Relaxed crystal structures

Ba8Bi10O27 (R-3), relaxed in r2SCAN:
{"group": "R-3", "cell": {"a": 10.747, "c": 22.488}, "sites": [["Ba", "6c", 0, 0, 0.1622], ["Ba", "18f", 0.0035, 0.341, 0.6074], ["Bi", "3a", 0, 0, 0], ["Bi", "3b", 0, 0, 0.5], ["Bi", "6c", 0, 0, 0.3418], ["Bi", "18f", 0.0006, 0.3311, 0.4443], ["O", "9d", 0.5, 0, 0.5], ["O", "18f", 0.0126, 0.8136, 0.2928], ["O", "18f", 0.0178, 0.1701, 0.0565], ["O", "18f", 0.0266, 0.5043, 0.8423], ["O", "18f", 0.0444, 0.8784, 0.5863]]}

Sr8Bi10O27 (R-3), relaxed in r2SCAN:
{"group": "R-3", "cell": {"a": 10.557, "c": 22.204}, "sites": [["Sr", "6c", 0, 0, 0.1545], ["Sr", "18f", -0.0058, 0.3376, 0.6068], ["Bi", "3a", 0, 0, 0], ["Bi", "3b", 0, 0, 0.5], ["Bi", "6c", 0, 0, 0.3441], ["Bi", "18f", -0.0056, 0.3265, 0.4438], ["O", "9d", 0.5, 0, 0.5], ["O", "18f", -0.0003, 0.7911, 0.2994], ["O", "18f", 0.0616, 0.1784, 0.0596], ["O", "18f", 0.0338, 0.5015, 0.8511], ["O", "18f", 0.067, 0.8943, 0.5834]]}

Ra8Bi10O27 (R-3), relaxed in r2SCAN:
{"group": "R-3", "cell": {"a": 10.842, "c": 22.697}, "sites": [["Ra", "6c", 0, 0, 0.1658], ["Ra", "18f", 0.0041, 0.3355, 0.6071], ["Bi", "3a", 0, 0, 0], ["Bi", "3b", 0, 0, 0.5], ["Bi", "6c", 0, 0, 0.3396], ["Bi", "18f", 0.0004, 0.3325, 0.4444], ["O", "9d", 0.5, 0, 0.5], ["O", "18f", 0.0105, 0.8208, 0.2871], ["O", "18f", 0.0105, 0.171, 0.0562], ["O", "18f", 0.0178, 0.5074, 0.8364], ["O", "18f", 0.019, 0.8628, 0.5892]]}

Ba8Sb10O27 (R-3), relaxed in r2SCAN:
{"group": "R-3", "cell": {"a": 10.491, "c": 21.81}, "sites": [["Ba", "6c", 0, 0, 0.1655], ["Ba", "18f", -0.0008, 0.3417, 0.6085], ["Sb", "3a", 0, 0, 0], ["Sb", "3b", 0, 0, 0.5], ["Sb", "6c", 0, 0, 0.344], ["Sb", "18f", -0.0041, 0.3276, 0.4447], ["O", "9d", 0.5, 0, 0.5], ["O", "18f", 0.0094, 0.8017, 0.2869], ["O", "18f", 0.0213, 0.1671, 0.0549], ["O", "18f", 0.0094, 0.5096, 0.8374], ["O", "18f", 0.0283, 0.8677, 0.5927]]}

Sr8Sb10O27 (R-3), relaxed in r2SCAN:
{"group": "R-3", "cell": {"a": 10.275, "c": 21.565}, "sites": [["Sr", "6c", 0, 0, 0.155], ["Sr", "18f", -0.0127, 0.3399, 0.607], ["Sb", "3a", 0, 0, 0], ["Sb", "3b", 0, 0, 0.5], ["Sb", "6c", 0, 0, 0.3463], ["Sb", "18f", -0.0094, 0.3223, 0.4433], ["O", "9d", 0.5, 0, 0.5], ["O", "18f", 0.0088, 0.7853, 0.2955], ["O", "18f", 0.0616, 0.1767, 0.0568], ["O", "18f", 0.0149, 0.5021, 0.8472], ["O", "18f", 0.0576, 0.8881, 0.5887]]}

Ba8Sb10O27 (R3), relaxed in r2SCAN:
{"group": "R3", "cell": {"a": 10.648, "c": 21.854}, "sites": [["Ba", "3a", 0, 0, 0.1655], ["Ba", "3a", 0, 0, 0.846], ["Ba", "9b", 0.0279, 0.3557, 0.6098], ["Ba", "9b", -0.0028, 0.6893, 0.3884], ["Sb", "3a", 0, 0, 0.0068], ["Sb", "3a", 0, 0, 0.5545], ["Sb", "3a", 0, 0, 0.3301], ["Sb", "3a", 0, 0, 0.6886], ["Sb", "9b", -0.0101, 0.3471, 0.4393], ["Sb", "9b", -0.0315, 0.6493, 0.5493], ["O", "9b", 0.5265, 0.0297, 0.4949], ["O", "9b", 0.0005, 0.8376, 0.2751], ["O", "9b", 0.0778, 0.2407, 0.7124], ["O", "9b", 0.0279, 0.162, 0.0645], ["O", "9b", -0.0026, 0.8449, 0.9562], ["O", "9b", 0.0119, 0.4861, 0.8343], ["O", "9b", -0.0495, 0.442, 0.1529], ["O", "9b", -0.054, 0.84, 0.6147], ["O", "9b", -0.0062, 0.2044, 0.3835]]}
